Relaxed surfaces of BaTiTeO6 (P312)

Miller indices refer to the conventional cell with roughly a = 5.3 Å, c = 5.8 Å. A slab's termination, or an adsorbate's site, needn't be the most stable one. Unless it was free, the lattice is the bulk crystal's, which may come from another functional.

A (10-11) slab (3 Ba, 18 O, 3 Te and 3 Ti atoms), relaxed in r2SCAN with the first 9 atoms held:
27
Lattice="5.2329 0 0 2.6164 7.3194 0 0 0 25.1211" pbc="T T F"
O 3.617 2 11.525
O 4.662 4.84 11.459
Ti 5.233 3.029 11.988
O 1.045 1.388 12.302
Ba 2.616 6.221 12.581
O 1.616 3.719 12.88
Te 2.616 2.094 13.174
O 3.187 0.316 13.662
O 4.188 3.107 13.657
O 4.817 0.318 8.037
O 6.314 4.91 8.042
Ti 2.544 6.087 8.668
O 3.669 4.254 8.765
Ba 2.7 1.745 8.917
O 4.311 6.597 9.387
Te 5.233 4.914 9.591
O 5.824 3.121 10.151
O 6.776 5.946 10.28
O 3.827 6.296 15.006
O 2.085 2.013 15.075
Ti 2.71 0.222 15.551
O 6.403 5.842 15.678
Ba 5.184 3.474 16.004
O 4.345 0.776 16.512
Te 2.764 6.47 16.546
O 1.629 0.197 17.149
O 3.028 4.943 17.491

A (2-1-12) slab (6 Ba, 36 O, 6 Te and 6 Ti atoms), relaxed in r2SCAN:
54
Lattice="7.773 0 0 0 9.0636 0 0 0 26.1024" pbc="T T F"
O 7.496 9.017 7.611
O 1.828 6.496 7.984
O 2.123 2.317 8.148
O 6.847 2.674 8.311
O 6.667 6.526 8.284
Ba 4.1 0.161 8.411
Ti 0.656 1.52 8.522
Te 0.483 7.565 8.558
O 1.637 8.971 9.212
O 5.154 4.455 9.802
Ba 2.446 4.447 10.002
Te 6.434 3.027 10.131
Ti 6.235 6.026 10.085
O 5.001 1.735 10.159
O 4.809 7.385 10.162
O 0.228 1.896 10.361
O 7.543 4.556 10.424
O 0.093 7.177 10.363
O 3.443 0.038 11.786
O 6.137 2.812 12.037
O 5.952 6.263 12.039
O 3.06 6.356 12.043
Ba 0.779 0.024 12.145
O 3.173 2.805 12.121
Te 4.571 7.578 12.089
Ti 4.697 1.531 12.156
O 5.826 9.019 12.416
O 1.641 4.487 13.687
Ti 2.769 6.063 13.947
Te 2.895 3.046 14.014
Ba 6.687 4.556 13.958
O 4.293 7.336 13.981
O 1.515 1.731 14.063
O 4.406 1.824 14.06
O 1.329 7.344 14.066
O 4.024 4.57 14.317
O 7.696 0.025 15.678
O 7.373 2.646 15.74
O 7.239 6.427 15.741
O 2.658 2.854 15.94
O 2.465 6.266 15.944
Ti 1.232 1.494 16.017
Te 1.033 7.559 15.971
Ba 5.021 8.979 16.101
O 2.312 8.987 16.301
O 5.829 4.439 16.89
Te 6.984 3.034 17.545
Ti 6.811 6.052 17.58
Ba 3.366 4.692 17.691
O 0.8 1.994 17.818
O 0.619 7.206 17.792
O 5.343 6.849 17.954
O 5.638 1.964 18.119
O 7.744 4.485 18.492

A (11-22) slab (6 Ba, 36 O, 6 Te and 6 Ti atoms), relaxed in r2SCAN:
54
Lattice="7.773 0 0 0 9.0636 0 0 0 27.7915" pbc="T T F"
O 3.942 9.043 8.12
O 2.144 6.919 8.697
O 1.979 2.027 8.862
Ba 0.05 0.148 9.248
Ti 3.524 1.474 9.335
O 5.582 7.307 9.394
Te 3.694 7.62 9.351
O 5.648 1.696 9.534
O 6.15 4.5 9.794
O 3.124 9.036 10.513
O 3.779 2.926 10.612
Ba 1.652 4.515 10.705
O 3.767 6.318 10.763
Te 5.684 3.002 10.919
Ti 5.728 5.998 10.936
O 7.542 2.663 11.337
O 7.581 6.379 11.399
O 7.765 9.041 11.794
O 5.377 4.504 12.103
O 5.503 1.839 12.479
O 5.565 7.271 12.504
Ti 7.358 1.51 12.974
Te 7.4 7.552 12.959
Ba 3.626 9.05 13.144
O 1.507 1.733 13.411
O 1.499 7.368 13.383
O 1.844 4.504 13.655
O 6.963 9.036 14.137
O 7.308 2.836 14.408
O 7.3 6.265 14.38
Ba 5.181 4.518 14.647
Te 1.407 3.02 14.832
Ti 1.449 6.042 14.817
O 3.242 2.74 15.288
O 3.304 6.371 15.313
O 3.43 9.036 15.688
O 1.042 4.509 15.998
O 1.226 1.847 16.393
O 1.265 7.195 16.454
Ti 3.079 1.466 16.856
Te 3.123 7.534 16.873
O 5.04 1.786 17.028
Ba 7.155 9.047 17.087
O 5.028 7.458 17.179
O 5.683 4.504 17.278
O 2.657 9.032 17.998
O 3.159 6.228 18.257
O 3.225 2.775 18.398
Te 5.113 3.088 18.441
Ba 0.984 4.679 18.543
Ti 5.283 6.006 18.456
O 6.828 6.559 18.929
O 6.663 2.387 19.095
O 4.865 4.511 19.671

A (11-20) slab (4 Ba, 24 O, 4 Te and 4 Ti atoms), relaxed in r2SCAN with the first 14 atoms held:
36
Lattice="5.7478 0 0 0 9.0636 0 0 0 25.7398" pbc="T T F"
O 3.968 9.038 10.991
Ti 2.874 1.511 11.562
Ba 0 4.532 11.562
Te 2.874 7.553 11.562
O 1.78 9.038 12.133
O 1.78 2.773 12.607
O 1.78 6.316 12.562
O 3.968 7.305 13.133
O 3.968 1.784 13.178
O 3.968 4.506 13.607
Ba 0 0 14.178
Te 2.874 3.021 14.178
Ti 2.874 6.042 14.178
O 1.78 4.506 14.749
O 3.693 1.862 7.803
O 4.037 7.262 7.988
O 4.417 4.515 8.731
Ba 5.632 0.048 8.978
Te 3.175 3.089 9.023
O 1.917 4.488 8.986
Ti 3.313 6.1 8.971
O 1.892 7.279 9.94
O 1.862 1.943 9.953
O 4.169 2.631 10.59
O 4.087 6.329 10.703
O 1.661 1.797 15.037
O 1.579 7.163 15.15
O 3.856 2.748 15.8
O 3.886 6.474 15.787
Te 2.573 7.621 16.717
Ti 2.434 1.568 16.768
Ba 0.116 4.58 16.762
O 3.831 9.02 16.754
O 1.331 9.046 17.009
O 1.711 2.73 17.752
O 2.054 6.394 17.937

A (0001) slab (6 Ba, 36 O, 6 Te and 6 Ti atoms), relaxed in r2SCAN:
54
Lattice="5.2329 0 0 0 9.0636 0 0 0 33.0433" pbc="T T F"
Ba 5.146 8.993 8.367
O 3.652 2.622 9.587
O 3.72 6.455 9.648
O 3.1 0.011 9.674
O 1.028 1.691 9.672
O 0.564 4.573 9.658
O 1.016 7.318 9.737
Ti 5.199 3.069 10.632
Te 2.609 1.536 10.792
Te 5.229 6.027 10.758
Ti 2.644 7.518 10.87
O 1.581 2.78 11.806
O 4.592 4.556 11.813
O 2.073 0.036 11.896
O 4.165 1.808 11.872
O 1.587 6.232 11.854
O 4.268 7.273 11.915
Ba 2.628 4.466 13.642
Ba 5.216 0.071 13.656
O 3.189 0.021 15.432
O 1.081 1.78 15.428
O 3.655 2.726 15.428
O 0.569 4.566 15.423
O 3.627 6.274 15.425
O 0.963 7.301 15.426
Te 2.642 1.512 16.534
Ti 0.026 3.023 16.538
Te 5.208 6.044 16.509
Ti 2.59 7.555 16.505
O 2.048 0.034 17.62
O 4.222 1.743 17.618
O 1.653 2.77 17.617
O 4.66 4.553 17.611
O 1.535 6.312 17.615
O 4.194 7.258 17.615
Ba 2.634 4.602 19.387
Ba 5.221 8.998 19.402
O 3.582 2.741 21.128
O 0.544 4.568 21.147
O 3.257 0.024 21.23
O 1.03 1.7 21.189
O 3.684 6.34 21.171
O 1.036 7.312 21.237
Ti 5.205 2.986 22.173
Te 2.62 1.495 22.285
Te 0.007 6.068 22.252
Ti 2.65 7.601 22.411
O 1.6 2.786 23.307
O 2.052 0.042 23.385
O 4.129 1.923 23.395
O 4.749 4.543 23.369
O 1.588 6.222 23.372
O 4.198 7.154 23.456
Ba 2.704 4.461 24.677

A (10-12) slab (10 Ba, 60 O, 10 Te and 10 Ti atoms), relaxed in r2SCAN with the first 36 atoms held:
90
Lattice="10.4657 0 0 0 10.7324 0 0 0 27.935" pbc="T T F"
O 0.571 7.88 11.816
O 5.804 7.88 11.816
Te 0 9.72 11.945
Te 5.233 9.72 11.945
O 4.233 0.618 12.207
O 9.466 0.618 12.207
O 1.571 10.515 12.736
O 6.804 10.515 12.736
Ba 0 3.078 12.754
Ba 5.233 3.078 12.754
O 3.617 6.351 12.786
O 8.849 6.351 12.786
O 1.045 5.516 13.315
O 6.278 5.516 13.315
Ti 0 7.169 13.563
Ti 5.233 7.169 13.563
O 4.662 9.052 13.664
O 9.895 9.052 13.664
O 3.187 4.053 14.243
O 8.42 4.053 14.243
Te 2.616 5.893 14.372
Te 7.849 5.893 14.372
O 1.616 7.524 14.634
O 6.849 7.524 14.634
O 1 2.524 15.213
O 6.233 2.524 15.213
O 4.188 6.688 15.163
O 9.42 6.688 15.163
Ba 2.616 9.984 15.181
Ba 7.849 9.984 15.181
O 3.662 1.689 15.742
O 8.895 1.689 15.742
Ti 2.616 3.342 15.99
Ti 7.849 3.342 15.99
O 2.045 5.225 16.091
O 7.278 5.225 16.091
Ba 0.086 0.501 8.204
O 8.824 3.537 8.161
O 3.47 3.687 8.179
O 6.216 2.75 8.49
O 0.943 2.737 8.58
Ti 5.104 4.314 9.048
O 5.01 6.039 8.95
O 10.01 6.077 8.973
Ti 10.274 4.394 9.157
O 2.981 1.098 9.378
O 8.436 1.101 9.403
Te 7.724 2.93 9.597
Te 2.522 2.976 9.646
O 1.516 4.544 10.161
O 6.76 4.486 10.192
Ba 7.739 6.889 10.232
Ba 2.771 6.853 10.295
O 0.999 10.176 10.337
O 6.263 10.107 10.37
O 4.061 3.732 10.576
O 9.245 3.713 10.601
O 8.921 9.336 10.849
O 3.637 9.325 10.94
Ti 7.807 0.246 11.069
Ti 2.633 0.301 11.087
O 7.18 2.065 11.255
O 2.014 2.152 11.347
O 5.857 0.235 16.673
O 0.676 0.278 16.759
Te 0.021 2.091 16.806
Te 5.228 2.055 16.791
O 4.274 3.698 17.064
O 9.421 3.683 17.152
Ba 0.023 6.207 17.447
Ba 5.153 6.22 17.454
O 9.073 9.226 17.482
O 3.789 9.275 17.459
O 1.54 2.93 17.589
O 6.804 2.862 17.626
O 1.163 8.608 17.837
O 6.414 8.603 17.883
Ti 0.117 10.213 18.444
Ti 5.267 10.218 18.42
O 9.83 1.315 18.505
O 4.807 1.32 18.569
Te 2.719 8.822 18.954
Te 7.969 8.849 18.957
O 2.922 7.043 19.255
O 8.202 7.11 19.413
O 1.626 10.212 19.641
O 6.879 10.326 19.578
Ba 7.775 1.966 19.73
O 4.234 9.513 19.883
O 9.391 9.701 19.911

A (3-1-21) slab (7 Ba, 42 O, 7 Te and 7 Ti atoms), relaxed in r2SCAN with the first 27 atoms held:
63
Lattice="7.773 0 0 -1.034 10.6825 0 0 0 27.9488" pbc="T T F"
O 6.678 9.303 11.841
O 4.75 5.665 12.136
Ti 2.852 6.197 12.083
O 6.481 3.524 12.225
Ba 3.216 10.342 12.356
O 0.955 6.496 12.525
Te 4.614 3.804 12.63
O 2.747 4.294 12.586
O 0.788 0.72 12.825
O 4.189 2.125 13.483
Ti -0.67 9.701 13.724
O 1.227 9.169 13.778
O 2.958 7.028 13.867
Ba 0.727 3.163 13.998
O 6.997 7.798 14.228
O 5.205 10 14.167
Te 1.091 7.308 14.272
O 5.039 4.224 14.466
O 0.666 5.629 15.124
O 6.511 1.991 15.419
Ti 4.614 2.522 15.366
O -0.565 10.532 15.508
Ba 4.978 6.667 15.64
O 2.717 2.821 15.808
Te 6.375 0.129 15.913
O 4.508 0.619 15.869
O 1.516 7.728 16.108
O 2.588 0.978 8.075
O 4.392 6.964 8.649
O 1.173 7.97 8.87
Ti 1.331 10.219 8.935
Ba 2.407 3.297 9.249
O 3.139 9.524 9.19
O -0.622 10.138 9.264
O 6.86 4.168 9.446
Te 2.931 7.658 9.462
O 2.325 5.929 10.225
Ba 6.726 6.845 10.301
O 0.551 2.177 10.518
Ti 6.488 2.852 10.472
O 2.276 0.122 10.754
O 6.287 0.824 10.878
O 4.479 3.05 10.859
Te 0.335 0.29 10.966
O 3.428 7.893 11.289
O 4.859 9.101 16.656
Ti 1.068 6.067 17.008
O 4.701 3.433 17.176
O 2.958 5.489 17.27
O 0.935 4.083 17.418
O 6.907 6.016 17.378
Te 2.798 3.622 17.492
Ba 1.471 9.992 17.57
O 6.753 0.496 17.782
Ti 5.048 9.368 18.536
O 0.967 7.089 18.629
Ba 6.732 3.173 18.706
O 5.03 7.396 18.67
O 2.642 2.436 18.846
Te 6.851 7.015 19.032
O 3.554 9.835 19.153
O -0.84 8.908 19.297
O 6.778 5.642 20.207

A (3-1-22) slab (14 Ba, 84 O, 14 Te and 14 Ti atoms), relaxed in r2SCAN with the first 48 atoms held:
126
Lattice="11.9402 0 0 0.947 15.5171 0 0 0 26.1355" pbc="T T F"
Ti 4.15 2.604 11.369
Ti 4.624 10.363 11.369
O 4.54 0.68 11.54
O 2.207 2.298 11.486
O 5.013 8.439 11.54
O 2.68 10.056 11.486
O 6.094 2.592 11.697
O 6.567 10.35 11.697
O 8.348 1.009 11.777
O 8.821 8.768 11.777
Te 6.444 0.7 11.86
Te 6.917 8.458 11.86
O 11.53 6.548 12.314
O 6.891 6.59 12.344
O 7.364 14.348 12.344
O 12.004 14.307 12.314
Ba 3.24 6.554 12.35
Ba 3.714 14.312 12.35
Ti 11.504 4.649 12.841
Ti 11.977 12.408 12.841
O 11.893 2.725 13.011
O 9.56 4.342 12.957
O 12.367 10.483 13.011
O 10.034 12.101 12.957
O 3.761 3.054 13.248
O 1.507 4.636 13.168
O 4.234 10.812 13.248
O 1.981 12.395 13.168
Te 1.857 2.744 13.331
Te 2.33 10.503 13.331
O 6.47 0.834 13.785
Ba 10.12 0.84 13.821
O 1.831 0.876 13.815
O 2.304 8.634 13.815
O 6.943 8.593 13.785
Ba 10.594 8.598 13.821
Ti 6.917 6.694 14.312
Ti 7.391 14.452 14.312
O 4.974 6.387 14.428
O 5.447 14.145 14.428
O 7.307 4.769 14.483
O 7.78 12.528 14.483
O 8.861 6.681 14.64
O 9.334 14.439 14.64
O 11.114 5.098 14.72
O 11.588 12.857 14.72
Te 9.21 4.789 14.802
Te 9.684 12.548 14.802
O 1.33 0.322 7.928
O 2.343 8.117 7.97
O 2.657 4.759 8.128
O 2.956 12.213 8.192
Ba 5.209 8.196 8.361
O 6.298 12.106 8.384
O 5.864 4.908 8.489
O 12.03 6.151 8.545
O 12.493 13.618 8.605
Ti 2.404 14.3 8.605
Ti 1.962 6.58 8.653
Te 4.63 12.301 9.046
O 4.313 14.156 9.092
Te 4.221 4.623 9.193
O 9.266 10.033 9.207
O 8.87 2.272 9.287
Ba 1.104 10.286 9.333
Ba 0.557 2.32 9.359
O 3.943 2.759 9.434
O 4.397 10.355 9.442
O 3.81 6.476 9.513
O 6.822 0.257 10.042
Ti 8.735 0.703 9.952
O 9.619 6.436 9.968
O 7.242 8.077 9.992
Ti 9.274 8.52 9.973
O 10.092 14.124 10.003
O 10.729 0.527 10.162
O 11.212 8.368 10.201
Te 11.481 6.446 10.362
Te 11.959 14.147 10.355
O 1.446 6.797 10.487
Ba 8.277 12.29 10.515
O 1.944 14.522 10.456
Ba 7.94 4.382 10.622
O 11.5 4.556 10.848
O 4.806 12.28 10.947
O 11.98 12.264 10.9
O 4.44 4.538 11.084
O 9.095 2.874 15.113
O 9.614 10.662 15.192
O 1.819 2.872 15.293
O 2.31 10.654 15.266
Ba 5.638 2.912 15.39
Ba 6.177 10.488 15.471
O 11.947 0.382 15.755
Ti 1.863 1.001 15.787
O 12.361 8.162 15.845
Ti 2.312 8.755 15.805
O 3.178 14.517 15.921
O 2.709 6.805 15.957
O 6.486 7.297 16.15
Te 4.636 6.826 16.214
Te 5.064 14.575 16.21
O 6.965 15.006 16.195
O 3.776 0.931 16.303
O 4.222 8.703 16.319
O 9.627 0.897 16.729
O 9.26 4.732 16.716
O 9.764 12.642 16.733
Ba 0.707 5.218 16.796
Ba 1.243 12.62 16.767
Ti 9.054 2.822 17.026
O 10.042 8.736 17.04
Ti 9.504 10.596 17.102
O 4.663 5.29 17.172
O 5.183 13.198 17.368
Te 11.391 0.925 17.49
O 7.487 2.318 17.487
O 1.746 9.423 17.522
O 7.878 10.605 17.514
O 1.281 1.404 17.617
Te 11.86 8.817 17.589
Ba 8.915 14.889 17.791
O 10.827 2.645 18.038
O 11.376 10.613 18.048
O 12.109 14.919 18.457
O 12.032 7.315 18.578
